Relaxed point defects in Zr5C4 (R-3m)

Each is one defect in a periodic cell, named by the atoms that it adds and removes. Nearby atoms may have rearranged, and its site needn't be the most stable one. Unless it was free, the lattice is the bulk crystal's, which may come from another functional.

O in place of one C atom (C35OZr45, net moment 0.8 μB), relaxed in r2SCAN:
81
Lattice="-5.0222 -8.6987 0 10.0444 0 0 0 3.8661 13.4991" pbc="T T T"
Zr -5.019 -8.696 0
Zr 0.003 -5.839 0.023
Zr 1.714 -2.877 0.024
Zr 8.337 -2.877 0.024
C -3.343 -7.732 1.368
C 0.003 -7.72 1.352
C 3.349 -7.732 1.369
C -1.66 -4.825 1.355
C 1.667 -4.825 1.355
C 5.025 -4.828 1.368
C 0.003 -1.944 1.355
C 3.342 -1.937 1.352
C 6.709 -1.937 1.353
Zr 5.025 -0.965 2.648
Zr -1.679 -6.767 2.655
Zr 1.685 -6.767 2.655
Zr 5.025 -6.763 2.653
Zr 0.003 -3.864 2.65
Zr 3.358 -3.869 2.657
Zr 6.692 -3.869 2.657
Zr 1.677 -0.957 2.658
Zr 8.374 -0.957 2.658
C -3.342 -5.796 4.124
C 0.003 -5.799 4.132
C 3.348 -5.796 4.124
C -1.672 -2.897 4.134
C 1.678 -2.898 4.134
C 5.025 -2.899 4.13
C 0.003 -0.002 4.13
C 3.35 0.001 4.129
C 6.701 0.002 4.129
Zr -1.673 -4.833 5.289
Zr 1.679 -4.833 5.289
Zr 5.025 -4.836 5.303
Zr 0.003 -1.931 5.293
Zr 3.354 -1.931 5.291
Zr 6.696 -1.931 5.291
Zr 1.675 0.973 5.302
Zr 5.025 0.967 5.286
Zr 8.376 0.973 5.301
Zr -3.341 -5.801 8.205
Zr 0.003 -5.797 8.206
Zr 3.347 -5.801 8.205
Zr -1.667 -2.9 8.207
Zr 1.673 -2.9 8.207
Zr 5.025 -2.899 8.219
Zr 0.003 0.002 8.207
Zr 3.35 0.007 8.205
Zr 6.7 0.007 8.205
C -1.673 -4.829 9.368
C 1.679 -4.829 9.368
C 5.025 -4.837 9.397
C 0.003 -1.918 9.394
C 3.345 -1.928 9.395
C 6.705 -1.928 9.395
C 1.665 0.962 9.394
C 5.025 0.966 9.367
C 8.386 0.962 9.395
Zr -3.35 -3.862 10.845
Zr 0.003 -3.863 10.845
Zr 3.356 -3.862 10.845
Zr -1.699 -0.981 10.815
Zr 1.705 -0.981 10.815
Zr 5.025 -0.97 10.844
Zr 3.35 1.934 10.845
Zr 6.701 1.934 10.845
Zr 0.003 1.967 10.816
C -1.659 -2.884 12.135
C 1.665 -2.884 12.135
C 5.025 -2.898 12.135
O 0.003 0.002 12.138
C 3.333 0.005 12.134
C 6.718 0.005 12.135
C 1.671 2.884 12.134
C 5.025 2.901 12.131
C 8.38 2.884 12.135
Zr -1.67 -4.831 13.497
Zr 1.676 -4.832 13.497
Zr -3.346 -1.931 13.498
Zr 3.352 -1.931 13.498
Zr 5.025 0.969 13.497

Cu in place of one Zr atom (C36CuZr44, net moment 0.7 μB), relaxed in r2SCAN:
81
Lattice="-5.0222 -8.6987 0 10.0444 0 0 0 3.8661 13.4991" pbc="T T T"
Zr -1.673 -8.695 0.004
Zr 1.679 -8.695 0.004
Zr -3.342 -5.797 0.001
Zr 0.003 -5.799 0.005
Zr 3.348 -5.796 0.001
Zr -1.671 -2.897 0.004
Zr 1.678 -2.897 0.004
Zr 5.025 -2.899 0.004
Zr 0.003 -0.001 0.004
C -3.346 -7.732 1.367
C 0.003 -7.73 1.359
C 3.353 -7.732 1.367
C -1.669 -4.831 1.362
C 1.676 -4.831 1.362
C 5.026 -4.831 1.363
C 0.003 -1.93 1.367
C 3.35 -1.931 1.36
C 6.701 -1.93 1.36
Zr 0.003 -3.864 2.648
Zr 3.347 -3.867 2.643
Zr 6.704 -3.868 2.643
Zr 5.025 -0.96 2.643
Zr -1.672 -6.764 2.651
Zr 1.679 -6.764 2.651
Zr 5.025 -6.764 2.652
Zr 1.677 -0.964 2.653
Zr 8.374 -0.964 2.653
C -3.345 -5.804 4.131
C 0.003 -5.797 4.139
C 3.352 -5.804 4.13
C -1.666 -2.895 4.131
C 1.672 -2.895 4.13
C 5.026 -2.898 4.112
C 3.346 0.006 4.132
C 6.705 0.005 4.131
C 0.004 0.003 4.168
Zr -1.672 -4.828 5.292
Zr 1.679 -4.828 5.291
Zr 5.025 -4.822 5.273
Zr 0.003 -1.938 5.305
Zr 3.357 -1.936 5.273
Zr 6.694 -1.936 5.274
Zr 1.681 0.97 5.306
Zr 5.026 0.966 5.291
Zr 8.37 0.97 5.305
Zr -3.368 -5.831 8.218
Zr 0.002 -5.799 8.209
Zr 3.374 -5.832 8.218
Zr -1.654 -2.862 8.216
Zr 1.66 -2.861 8.217
Zr 5.025 -2.898 8.212
Zr 3.311 -0.001 8.217
Zr 6.738 -0.001 8.217
Cu 0.003 0.001 8.494
C -1.674 -4.83 9.334
C 1.679 -4.83 9.332
C 5.024 0.964 9.335
C 5.025 -4.84 9.359
C 0.002 -1.971 9.363
C 3.343 -1.926 9.36
C 6.707 -1.927 9.359
C 1.711 0.988 9.363
C 8.339 0.987 9.363
Zr -1.654 -0.955 10.839
Zr 1.66 -0.955 10.839
Zr 0.003 1.915 10.84
Zr -3.344 -3.865 10.859
Zr 0.003 -3.852 10.853
Zr 3.35 -3.865 10.859
Zr 5.025 -0.963 10.859
Zr 3.341 1.929 10.854
Zr 6.71 1.929 10.854
C -1.674 -2.9 12.121
C 1.68 -2.9 12.121
C 5.025 -2.898 12.121
C 0.003 0.002 12.105
C 3.354 0 12.121
C 6.697 0 12.121
C 1.677 2.904 12.121
C 5.025 2.901 12.11
C 8.373 2.904 12.121

Cu in place of one C atom (C35CuZr45, net moment 2 μB), relaxed in r2SCAN:
81
Lattice="-5.0222 -8.6987 0 10.0444 0 0 0 3.8661 13.4991" pbc="T T T"
C -3.346 -7.731 1.376
C 0.003 -7.725 1.359
C 3.352 -7.731 1.375
C -1.666 -4.833 1.359
C 1.673 -4.833 1.359
C 5.025 -4.843 1.355
C 0.003 -1.93 1.375
C 3.341 -1.926 1.354
C 6.709 -1.926 1.354
Zr -1.671 -6.764 2.628
Zr 1.678 -6.764 2.628
Zr 5.025 -6.706 2.612
Zr 0.003 -3.864 2.628
Zr 3.354 -3.863 2.643
Zr 6.697 -3.863 2.643
Zr 1.727 -0.995 2.612
Zr 5.025 -0.968 2.643
Zr 8.323 -0.995 2.612
C -3.335 -5.775 4.102
C 3.341 -5.775 4.1
C -1.685 -2.919 4.1
C 1.692 -2.918 4.099
C 5.026 -2.898 4.148
C 3.376 -0.001 4.101
C 6.675 -0.001 4.1
C 0.003 -5.797 4.169
Cu 0.003 0.001 4.495
Zr 5.025 -4.875 5.273
Zr -1.708 -4.808 5.267
Zr 1.716 -4.809 5.267
Zr 3.312 -1.91 5.273
Zr 6.739 -1.909 5.274
Zr 5.026 0.925 5.267
Zr 0.003 -2.214 5.439
Zr 1.92 1.108 5.438
Zr 8.129 1.108 5.439
Zr 0.003 -0.001 8.124
Zr -3.341 -5.788 8.229
Zr 0.003 -5.795 8.206
Zr 3.347 -5.788 8.228
Zr -1.676 -2.906 8.224
Zr 1.682 -2.906 8.224
Zr 5.025 -2.897 8.208
Zr 3.361 0.002 8.227
Zr 6.689 0.002 8.226
C -1.665 -4.836 9.372
C 1.671 -4.836 9.371
C 5.025 -4.825 9.369
C 0.003 -1.921 9.365
C 3.357 -1.934 9.368
C 6.693 -1.935 9.368
C 1.669 0.965 9.358
C 5.025 0.977 9.37
C 8.381 0.965 9.356
Zr 0.003 -3.859 10.844
Zr -1.66 -0.962 10.829
Zr 1.665 -0.962 10.83
Zr 0.003 1.926 10.839
Zr 3.35 1.935 10.849
Zr 6.7 1.935 10.848
Zr -3.347 -3.863 10.856
Zr 3.353 -3.863 10.856
Zr 5.025 -0.966 10.852
C -1.675 -2.899 12.126
C 1.681 -2.899 12.126
C 5.025 -2.897 12.129
C 0.003 0.006 12.122
C 3.352 0.003 12.128
C 6.698 0.003 12.128
C 1.676 2.901 12.127
C 5.025 2.899 12.129
C 8.374 2.901 12.127
Zr -1.665 -4.827 13.48
Zr 1.672 -4.827 13.48
Zr -3.337 -1.926 13.479
Zr 0.003 -1.93 13.487
Zr 3.343 -1.927 13.479
Zr -1.67 0.961 13.477
Zr 1.676 0.961 13.477
Zr 5.025 0.968 13.487
Zr 0.003 3.865 13.496

As in place of one Zr atom (AsC36Zr44, net moment 1.2 μB), relaxed in r2SCAN:
81
Lattice="-5.0222 -8.6987 0 10.0444 0 0 0 3.8661 13.4991" pbc="T T T"
Zr -0.005 -5.804 0.02
Zr 3.338 -5.803 0.012
Zr 6.693 -5.801 0.005
Zr 1.666 -2.905 0.007
Zr 5.011 -2.911 0.018
Zr 8.364 -2.902 0.018
Zr 3.332 -0.004 0.018
Zr 6.693 -0.001 0.027
Zr 10.036 -0.005 0.013
C -3.342 -7.73 1.373
C 0.009 -7.727 1.369
C 3.355 -7.729 1.377
C -1.661 -4.826 1.371
C 1.677 -4.83 1.376
C 5.023 -4.829 1.369
C 0.006 -1.93 1.375
C 3.35 -1.933 1.367
C 6.705 -1.926 1.367
Zr -1.649 -6.749 2.649
Zr 6.715 -3.857 2.649
Zr 5.04 -0.956 2.648
Zr 1.697 -6.755 2.672
Zr 5.034 -6.756 2.654
Zr 0.019 -3.851 2.666
Zr 3.354 -3.863 2.651
Zr 1.686 -0.962 2.654
Zr 8.391 -0.955 2.667
C -3.313 -5.752 4.114
C -1.635 -2.868 4.143
C 5.048 -2.885 4.101
C 0.043 0.025 4.147
C 3.406 0.007 4.117
C 6.742 0.019 4.146
C 0.035 -5.778 4.163
C 3.377 -5.798 4.153
C 1.69 -2.875 4.153
Zr 1.759 1.017 5.237
Zr -1.645 -4.795 5.299
Zr 1.718 -4.805 5.321
Zr 5.057 -4.791 5.269
Zr 0.035 -1.89 5.331
Zr 3.401 -1.925 5.268
Zr 6.72 -1.92 5.276
Zr 5.066 0.974 5.298
Zr 8.428 0.975 5.333
As 0.595 0.34 7.544
Zr -3.392 -5.808 8.195
Zr -0.038 -5.823 8.24
Zr 4.976 -2.926 8.204
Zr 3.321 -0.035 8.196
Zr 3.312 -5.874 8.263
Zr -1.661 -2.889 8.251
Zr 1.592 -2.893 8.263
Zr 6.711 0.005 8.252
C 1.603 0.925 9.302
C -1.713 -4.863 9.362
C 1.64 -4.852 9.371
C 4.99 -4.862 9.367
C 3.307 -1.947 9.368
C 6.677 -1.945 9.354
C 4.978 0.947 9.365
C -0.044 -2.084 9.465
C 8.217 1.005 9.463
Zr -1.678 -0.97 10.846
Zr -3.374 -3.883 10.865
Zr -0.028 -3.889 10.889
Zr 3.324 -3.88 10.872
Zr 1.62 -0.997 10.851
Zr 4.994 -0.981 10.864
Zr -0.053 1.902 10.853
Zr 3.318 1.915 10.859
Zr 6.663 1.92 10.889
C -1.702 -2.916 12.141
C 1.662 -2.91 12.144
C 5.006 -2.909 12.129
C -0.02 -0.011 12.107
C 3.322 -0.012 12.122
C 6.669 -0.016 12.143
C 1.651 2.883 12.122
C 4.977 2.874 12.133
C 8.356 2.894 12.143

As in place of one C atom (AsC35Zr45, net moment 2.9 μB), relaxed in r2SCAN:
81
Lattice="-5.0222 -8.6987 0 10.0444 0 0 0 3.8661 13.4991" pbc="T T T"
Zr 0 -0.001 0.006
C 5.022 -4.825 1.346
C 3.355 -1.936 1.346
C 6.69 -1.936 1.346
C -3.347 -7.732 1.363
C 0 -7.73 1.353
C 3.347 -7.732 1.363
C -1.673 -4.833 1.353
C 1.673 -4.833 1.353
C 0 -1.933 1.363
Zr -1.666 -6.76 2.629
Zr 1.666 -6.76 2.629
Zr 5.022 -6.689 2.612
Zr 0 -3.875 2.629
Zr 3.344 -3.868 2.644
Zr 6.701 -3.868 2.644
Zr 1.74 -1.004 2.611
Zr 5.022 -0.961 2.644
Zr 8.304 -1.004 2.611
C -3.341 -5.773 4.104
C 0 -5.799 4.113
C 3.341 -5.773 4.104
C -1.693 -2.919 4.103
C 1.693 -2.919 4.103
C 5.022 -2.898 4.145
C 3.375 -0.005 4.103
C 6.67 -0.005 4.103
As 0 0.001 4.357
Zr -1.682 -4.827 5.272
Zr 1.682 -4.827 5.272
Zr 5.022 -4.841 5.297
Zr 3.339 -1.927 5.297
Zr 6.705 -1.927 5.297
Zr 5.022 0.959 5.272
Zr 0 -2.249 5.435
Zr 1.948 1.126 5.435
Zr 8.096 1.126 5.435
Zr -3.356 -5.792 8.222
Zr 0 -5.8 8.187
Zr 3.356 -5.792 8.222
Zr -1.686 -2.898 8.22
Zr 1.686 -2.898 8.22
Zr 5.022 -2.901 8.217
Zr 0 -0.001 8.195
Zr 3.35 -0.014 8.221
Zr 6.694 -0.014 8.221
C -1.669 -4.837 9.354
C 1.669 -4.837 9.354
C 5.022 -4.826 9.379
C 0 -1.925 9.368
C 3.355 -1.938 9.379
C 6.689 -1.938 9.379
C 1.667 0.962 9.366
C 5.022 0.973 9.351
C 8.378 0.962 9.366
Zr 0 -3.866 10.844
Zr -1.67 -0.966 10.846
Zr 1.67 -0.966 10.846
Zr 3.348 1.933 10.847
Zr 6.697 1.933 10.847
Zr -3.351 -3.867 10.856
Zr 3.351 -3.867 10.856
Zr 5.022 -0.97 10.854
Zr 0 1.931 10.852
C -1.675 -2.902 12.122
C 1.675 -2.902 12.122
C 5.022 -2.899 12.127
C 0 0.002 12.125
C 3.347 0 12.121
C 6.698 0 12.121
C 1.676 2.898 12.123
C 5.022 2.901 12.117
C 8.368 2.898 12.123
Zr -1.67 -4.828 13.485
Zr 1.67 -4.828 13.485
Zr -3.342 -1.932 13.486
Zr 0 -1.933 13.488
Zr 3.342 -1.932 13.486
Zr -1.672 0.961 13.485
Zr 1.672 0.961 13.485
Zr 5.022 0.967 13.492

Sb in place of one Zr atom (C36SbZr44, net moment 1.7 μB), relaxed in r2SCAN:
81
Lattice="-5.0222 -8.6987 0 10.0444 0 0 0 3.8661 13.4991" pbc="T T T"
Zr -5.019 -8.693 0.005
Zr -1.676 -8.683 0.019
Zr 1.683 -8.683 0.018
Zr -3.345 -5.794 0.01
Zr 0.003 -5.795 0.011
Zr 3.351 -5.794 0.01
Zr 1.679 -2.891 0.018
Zr 5.025 -2.898 0.022
Zr 8.371 -2.891 0.018
C -3.342 -7.73 1.371
C 0.003 -7.73 1.373
C 3.348 -7.73 1.37
C -1.669 -4.837 1.369
C 1.675 -4.837 1.369
C 5.025 -4.837 1.366
C 0.003 -1.937 1.37
C 3.353 -1.93 1.367
C 6.697 -1.93 1.367
Zr 0.003 -3.885 2.644
Zr 3.349 -3.878 2.647
Zr 6.701 -3.878 2.647
Zr 1.675 -0.968 2.647
Zr 5.025 -0.964 2.647
Zr 8.376 -0.968 2.648
Zr -1.672 -6.77 2.662
Zr 1.678 -6.77 2.662
Zr 5.025 -6.775 2.654
C -3.347 -5.816 4.138
C 3.354 -5.815 4.137
C -1.688 -2.93 4.117
C 1.693 -2.929 4.118
C 5.025 -2.911 4.101
C 0.003 -0.023 4.107
C 3.348 -0.01 4.145
C 6.702 -0.011 4.144
C 0.003 -5.818 4.153
Zr 0.003 -1.987 5.23
Zr -1.681 -4.847 5.299
Zr 1.687 -4.847 5.3
Zr 5.025 -4.83 5.271
Zr 3.367 -1.961 5.265
Zr 6.683 -1.961 5.265
Zr 1.666 0.942 5.292
Zr 5.025 0.943 5.312
Zr 8.383 0.943 5.291
Sb -0.003 -0.257 7.604
Zr 0.004 -5.779 8.239
Zr 3.361 -5.85 8.25
Zr -1.66 -2.86 8.212
Zr 1.665 -2.859 8.211
Zr 5.025 -2.876 8.199
Zr -3.355 -5.85 8.251
Zr 3.31 0.049 8.259
Zr 6.742 0.048 8.258
C -1.668 -4.806 9.358
C 1.675 -4.806 9.358
C 5.025 -4.832 9.36
C 0.003 -1.914 9.378
C 3.344 -1.907 9.365
C 6.707 -1.908 9.366
C 5.026 0.994 9.378
C 1.772 1.045 9.487
C 8.281 1.043 9.485
Zr -3.344 -3.849 10.86
Zr 0.004 -3.843 10.868
Zr 3.35 -3.849 10.859
Zr 5.025 -0.952 10.867
Zr -1.668 -0.927 10.864
Zr 1.674 -0.927 10.864
Zr 0.004 1.932 10.868
Zr 3.358 1.955 10.891
Zr 6.693 1.955 10.891
C -1.671 -2.885 12.129
C 1.678 -2.885 12.129
C 5.025 -2.89 12.126
C 0.003 0.014 12.117
C 3.357 0.008 12.146
C 6.694 0.008 12.145
C 1.679 2.924 12.145
C 5.026 2.933 12.132
C 8.372 2.923 12.145

Sb in place of one C atom (C35SbZr45, net moment 4.8 μB), relaxed in r2SCAN:
81
Lattice="-5.0222 -8.6987 0 10.0444 0 0 0 3.8661 13.4991" pbc="T T T"
Zr 0.003 0 0.005
C 0.003 -7.728 1.347
C -1.668 -4.832 1.347
C 1.674 -4.832 1.347
C 5.025 -4.825 1.34
C 3.356 -1.934 1.339
C 6.694 -1.934 1.339
C -3.345 -7.731 1.365
C 3.352 -7.731 1.366
C 0.003 -1.93 1.365
Zr -1.662 -6.759 2.618
Zr 1.669 -6.759 2.618
Zr 5.026 -6.67 2.596
Zr 0.003 -3.873 2.619
Zr 3.346 -3.867 2.636
Zr 6.705 -3.867 2.636
Zr 1.759 -1.011 2.597
Zr 5.026 -0.958 2.636
Zr 8.292 -1.012 2.597
C -3.336 -5.762 4.091
C 0.003 -5.797 4.114
C 3.342 -5.762 4.091
C -1.698 -2.923 4.089
C 1.704 -2.923 4.091
C 5.025 -2.898 4.15
C 3.388 -0.009 4.089
C 6.663 -0.009 4.089
Sb 0.004 0.003 4.562
Zr -1.687 -4.82 5.259
Zr 1.694 -4.82 5.257
Zr 5.025 -4.844 5.287
Zr 3.34 -1.925 5.287
Zr 6.71 -1.925 5.287
Zr 5.026 0.95 5.26
Zr 0.001 -2.416 5.497
Zr 2.1 1.21 5.494
Zr 7.95 1.208 5.495
Zr -3.352 -5.784 8.233
Zr 0.003 -5.798 8.191
Zr 3.358 -5.784 8.233
Zr -1.686 -2.898 8.23
Zr 1.691 -2.898 8.23
Zr 5.025 -2.899 8.21
Zr 0.002 0 8.174
Zr 3.359 -0.013 8.231
Zr 6.692 -0.012 8.231
C -1.666 -4.835 9.358
C 1.672 -4.835 9.358
C 5.025 -4.82 9.385
C 0.003 -1.918 9.372
C 3.362 -1.938 9.383
C 6.688 -1.938 9.383
C 1.666 0.963 9.363
C 5.025 0.975 9.357
C 8.384 0.963 9.364
Zr 0.003 -3.86 10.842
Zr -1.663 -0.963 10.84
Zr 1.669 -0.964 10.84
Zr 0.003 1.931 10.848
Zr 3.35 1.934 10.848
Zr 6.701 1.934 10.848
Zr -3.351 -3.863 10.857
Zr 3.357 -3.863 10.857
Zr 5.025 -0.97 10.854
C -1.673 -2.901 12.121
C 1.679 -2.901 12.121
C 5.025 -2.897 12.129
C 0.003 0.006 12.124
C 3.349 0.002 12.121
C 6.701 0.002 12.121
C 1.679 2.9 12.123
C 5.025 2.903 12.116
C 8.372 2.9 12.123
Zr -1.666 -4.825 13.476
Zr 1.673 -4.825 13.476
Zr -3.336 -1.929 13.477
Zr 0.003 -1.93 13.482
Zr 3.342 -1.929 13.477
Zr -1.668 0.961 13.476
Zr 1.674 0.961 13.476
Zr 5.026 0.968 13.485

Pt in place of one Zr atom (C36PtZr44, net moment 2.2 μB), relaxed in r2SCAN:
81
Lattice="-5.0222 -8.6987 0 10.0444 0 0 0 3.8661 13.4991" pbc="T T T"
Zr -1.674 -8.694 0.006
Zr 1.68 -8.694 0.006
Zr -3.341 -5.798 0.002
Zr 0.003 -5.8 0.015
Zr 3.347 -5.798 0.002
Zr -1.671 -2.896 0.011
Zr 1.677 -2.896 0.01
Zr 5.025 -2.899 0.004
Zr 0.003 -0.002 0.005
C -3.345 -7.732 1.374
C 0.003 -7.729 1.365
C 3.352 -7.732 1.374
C -1.668 -4.831 1.368
C 1.674 -4.831 1.368
C 5.025 -4.832 1.367
C 0.003 -1.931 1.373
C 3.35 -1.93 1.363
C 6.7 -1.93 1.363
Zr 3.344 -3.871 2.644
Zr 6.707 -3.871 2.644
Zr 5.025 -0.955 2.643
Zr -1.677 -6.765 2.668
Zr 1.683 -6.765 2.668
Zr 5.025 -6.768 2.663
Zr 0.003 -3.86 2.664
Zr 1.672 -0.961 2.665
Zr 8.378 -0.961 2.665
C -3.347 -5.805 4.144
C 3.353 -5.805 4.144
C -1.665 -2.893 4.145
C 1.671 -2.893 4.145
C 5.025 -2.898 4.101
C 3.344 0.005 4.147
C 6.707 0.005 4.146
C 0.003 -5.798 4.155
C 0.003 0.002 4.163
Zr -1.678 -4.825 5.304
Zr 1.684 -4.825 5.305
Zr 5.025 -4.813 5.267
Zr 0.003 -1.909 5.347
Zr 3.366 -1.941 5.266
Zr 6.684 -1.941 5.265
Zr 1.656 0.956 5.348
Zr 5.026 0.96 5.303
Zr 8.395 0.957 5.348
Zr -3.385 -5.849 8.21
Zr 0.003 -5.798 8.221
Zr 3.391 -5.849 8.21
Zr 5.025 -2.899 8.194
Zr -1.647 -2.838 8.21
Zr 1.653 -2.838 8.21
Pt 0.003 0.002 8.152
Zr 3.287 -0.007 8.21
Zr 6.763 -0.007 8.21
C -1.677 -4.828 9.323
C 1.683 -4.828 9.323
C 5.025 0.961 9.324
C 5.025 -4.842 9.357
C 0.003 -1.971 9.386
C 3.342 -1.926 9.356
C 6.709 -1.926 9.356
C 1.712 0.988 9.387
C 8.339 0.988 9.387
Zr 0.003 -3.848 10.849
Zr -1.648 -0.952 10.837
Zr 1.654 -0.952 10.837
Zr 0.003 1.908 10.837
Zr 3.337 1.927 10.849
Zr 6.713 1.927 10.849
Zr -3.345 -3.865 10.852
Zr 3.351 -3.865 10.852
Zr 5.025 -0.964 10.852
C -1.675 -2.901 12.123
C 1.682 -2.901 12.123
C 5.025 -2.898 12.119
C 0.003 0.002 12.103
C 3.355 -0.001 12.123
C 6.696 -0.001 12.123
C 1.677 2.906 12.124
C 5.025 2.902 12.112
C 8.373 2.906 12.124

Pt in place of one C atom (C35PtZr45, net moment 2.1 μB), relaxed in r2SCAN:
81
Lattice="-5.0222 -8.6987 0 10.0444 0 0 0 3.8661 13.4991" pbc="T T T"
C 0.003 -7.726 1.349
C -1.667 -4.833 1.348
C 1.673 -4.833 1.349
C -3.346 -7.731 1.377
C 3.352 -7.731 1.377
C 5.025 -4.848 1.356
C 0.003 -1.929 1.374
C 3.337 -1.923 1.354
C 6.714 -1.922 1.353
Zr -1.664 -6.759 2.613
Zr 1.67 -6.759 2.613
Zr 5.025 -6.713 2.616
Zr 0.003 -3.87 2.611
Zr 3.357 -3.86 2.632
Zr 6.694 -3.86 2.632
Zr 1.721 -0.992 2.616
Zr 5.025 -0.972 2.634
Zr 8.329 -0.992 2.616
C -3.34 -5.765 4.093
C 0.003 -5.796 4.145
C 3.346 -5.765 4.094
C -1.696 -2.919 4.085
C 1.702 -2.918 4.085
C 5.025 -2.898 4.129
C 3.382 -0.01 4.093
C 6.668 -0.009 4.094
Pt 0.004 0 4.745
Zr 5.026 -4.859 5.275
Zr -1.706 -4.803 5.256
Zr 1.711 -4.804 5.256
Zr 3.323 -1.921 5.278
Zr 6.727 -1.921 5.278
Zr 5.025 0.932 5.258
Zr 0.003 -2.348 5.466
Zr 2.037 1.172 5.462
Zr 8.015 1.171 5.461
Zr 0.003 -0.001 8.093
Zr -3.342 -5.785 8.236
Zr 0.003 -5.797 8.199
Zr 3.348 -5.785 8.237
Zr -1.684 -2.91 8.226
Zr 1.69 -2.91 8.226
Zr 5.025 -2.897 8.21
Zr 3.367 -0.001 8.235
Zr 6.683 -0.001 8.235
C -1.666 -4.836 9.37
C 1.672 -4.836 9.371
C 5.025 -4.824 9.375
C 0.003 -1.922 9.351
C 3.36 -1.935 9.374
C 6.691 -1.935 9.374
C 1.669 0.964 9.351
C 5.025 0.976 9.372
C 8.382 0.964 9.351
Zr 0.003 -3.858 10.839
Zr -1.659 -0.961 10.822
Zr 1.665 -0.961 10.822
Zr 0.003 1.923 10.835
Zr 3.349 1.934 10.846
Zr 6.702 1.935 10.847
Zr -3.347 -3.863 10.857
Zr 3.354 -3.863 10.857
Zr 5.025 -0.968 10.854
C -1.674 -2.899 12.123
C 1.68 -2.899 12.123
C 5.025 -2.898 12.129
C 0.003 0.006 12.115
C 3.351 0.002 12.127
C 6.699 0.002 12.127
C 1.676 2.901 12.125
C 5.025 2.9 12.124
C 8.375 2.901 12.126
Zr -1.666 -4.828 13.475
Zr 1.672 -4.828 13.476
Zr -3.337 -1.926 13.475
Zr 0.003 -1.93 13.474
Zr 3.343 -1.926 13.475
Zr -1.671 0.962 13.471
Zr 1.677 0.962 13.471
Zr 5.025 0.968 13.479
Zr 0.003 3.864 13.494

Be in place of one Zr atom (BeC36Zr44), relaxed in r2SCAN:
81
Lattice="-5.0222 -8.6987 0 10.0444 0 0 0 3.8661 13.4991" pbc="T T T"
Zr 0 -0.001 0
C -3.35 -7.734 1.362
C 0 -7.732 1.357
C 3.35 -7.734 1.362
C -1.674 -4.833 1.359
C 1.674 -4.833 1.359
C 5.022 -4.833 1.359
C 0 -1.93 1.364
C 3.348 -1.932 1.359
C 6.697 -1.932 1.359
Zr -1.675 -6.765 2.642
Zr 1.675 -6.765 2.642
Zr 5.022 -6.764 2.645
Zr 0 -3.867 2.641
Zr 3.346 -3.869 2.641
Zr 6.699 -3.869 2.641
Zr 1.675 -0.967 2.645
Zr 5.022 -0.963 2.64
Zr 8.369 -0.967 2.645
C -3.347 -5.805 4.123
C 0 -5.799 4.131
C 3.347 -5.805 4.123
C -1.669 -2.898 4.123
C 1.669 -2.898 4.123
C 5.022 -2.9 4.118
C 3.345 0.003 4.124
C 6.7 0.003 4.124
C 0 0 4.167
Zr -1.675 -4.832 5.286
Zr 1.675 -4.832 5.286
Zr 5.022 -4.831 5.277
Zr 0 -1.948 5.291
Zr 3.349 -1.935 5.277
Zr 6.696 -1.935 5.277
Zr 1.686 0.973 5.29
Zr 5.022 0.966 5.285
Zr 8.358 0.973 5.29
Zr -3.372 -5.826 8.211
Zr 0 -5.8 8.197
Zr 3.372 -5.826 8.211
Zr -1.663 -2.865 8.21
Zr 1.663 -2.865 8.21
Zr 5.022 -2.898 8.213
Zr 3.313 -0.007 8.211
Zr 6.731 -0.007 8.211
Be 0 0 8.811
C -1.677 -4.831 9.332
C 1.677 -4.831 9.332
C 0 -1.886 9.333
C 1.633 0.943 9.332
C 8.411 0.943 9.332
C 5.022 0.964 9.334
C 5.022 -4.84 9.359
C 3.341 -1.928 9.36
C 6.703 -1.928 9.36
Zr 0 -3.856 10.85
Zr -1.661 -0.959 10.843
Zr 1.661 -0.959 10.843
Zr 0 1.918 10.845
Zr -3.346 -3.867 10.852
Zr 3.346 -3.867 10.852
Zr 5.022 -0.964 10.852
Zr 3.34 1.928 10.851
Zr 6.704 1.928 10.851
C -1.674 -2.903 12.117
C 1.674 -2.903 12.117
C 5.022 -2.9 12.119
C 0 0.001 12.121
C 3.35 0.003 12.118
C 6.694 0.003 12.118
C 1.677 2.9 12.117
C 5.022 2.9 12.103
C 8.367 2.9 12.117
Zr -1.674 -4.832 13.496
Zr 1.674 -4.832 13.496
Zr -3.347 -1.933 13.495
Zr 0 -1.934 13.497
Zr 3.347 -1.933 13.495
Zr 1.675 0.967 13.498
Zr 5.022 0.966 13.498
Zr 8.37 0.967 13.498
